Relaxed point defects in Sc2Cr2C3 (C2/m)

Each is one defect in a periodic cell, named by the atoms that it adds and removes. Nearby atoms may have rearranged, and its site needn't be the most stable one. Unless it was free, the lattice is the bulk crystal's, which may come from another functional.

One C vacancy (C26Cr18Sc18), relaxed in r2SCAN:
62
Lattice="0 -9.4963 0 -6.8154 4.7481 5.0417 -8.7363 0 -4.9598" pbc="T T T"
Sc -8.071 -4.748 -3.4
Sc -8.036 -7.894 -3.334
Sc -8.036 -1.602 -3.334
Sc -5.846 -6.332 -1.531
Sc -11.048 -4.748 -1.512
Sc -5.846 -3.164 -1.531
Sc -11.047 -1.587 -1.502
Sc -5.862 0 -1.543
Sc -11.047 1.587 -1.502
C -2.473 -6.336 -1.219
C -7.664 -4.748 -1.19
C -12.815 -3.176 -1.172
C -2.473 -3.161 -1.219
C -7.644 -1.588 -1.172
C -12.871 0 -1.15
C -2.365 0 -1.196
C -7.644 1.588 -1.172
C -12.815 3.176 -1.172
Cr -3.404 -7.94 -0.604
Cr -8.607 -6.324 -0.573
Cr -13.842 -4.748 -0.624
Cr -3.401 -4.748 -0.598
Cr -8.607 -3.172 -0.573
Cr -13.788 -1.617 -0.551
Cr -3.404 -1.556 -0.604
Cr -8.613 0 -0.578
Cr -13.788 1.617 -0.551
C 0 -6.384 0
C -5.171 -4.748 0.021
C 0 -3.112 0
C -5.181 -1.573 0.019
C -5.181 1.573 0.019
C -10.372 -6.321 0.063
C -10.372 -3.175 0.063
C -10.382 0 0.061
Cr -1.765 -6.365 0.632
Cr -1.765 -3.131 0.632
Cr -6.939 -4.748 0.66
Cr -12.149 -3.192 0.686
Cr -6.945 -1.576 0.655
Cr -12.152 0 0.68
Cr -1.711 0 0.706
Cr -6.945 1.576 0.655
Cr -12.149 3.192 0.686
C -2.682 -4.748 1.232
C -2.737 -7.925 1.254
C -7.908 -6.336 1.253
C -13.187 -4.748 1.278
C -7.908 -3.16 1.253
C -13.08 -1.588 1.3
C -2.737 -1.572 1.254
C -7.889 0 1.272
C -13.08 1.588 1.3
Sc -4.505 -6.335 1.584
Sc -9.69 -4.748 1.625
Sc -4.505 -3.161 1.584
Sc -9.706 -1.584 1.613
Sc -4.505 0 1.593
Sc -9.706 1.584 1.613
Sc -7.517 -3.146 3.416
Sc -7.517 3.146 3.416
Sc -7.482 0 3.482
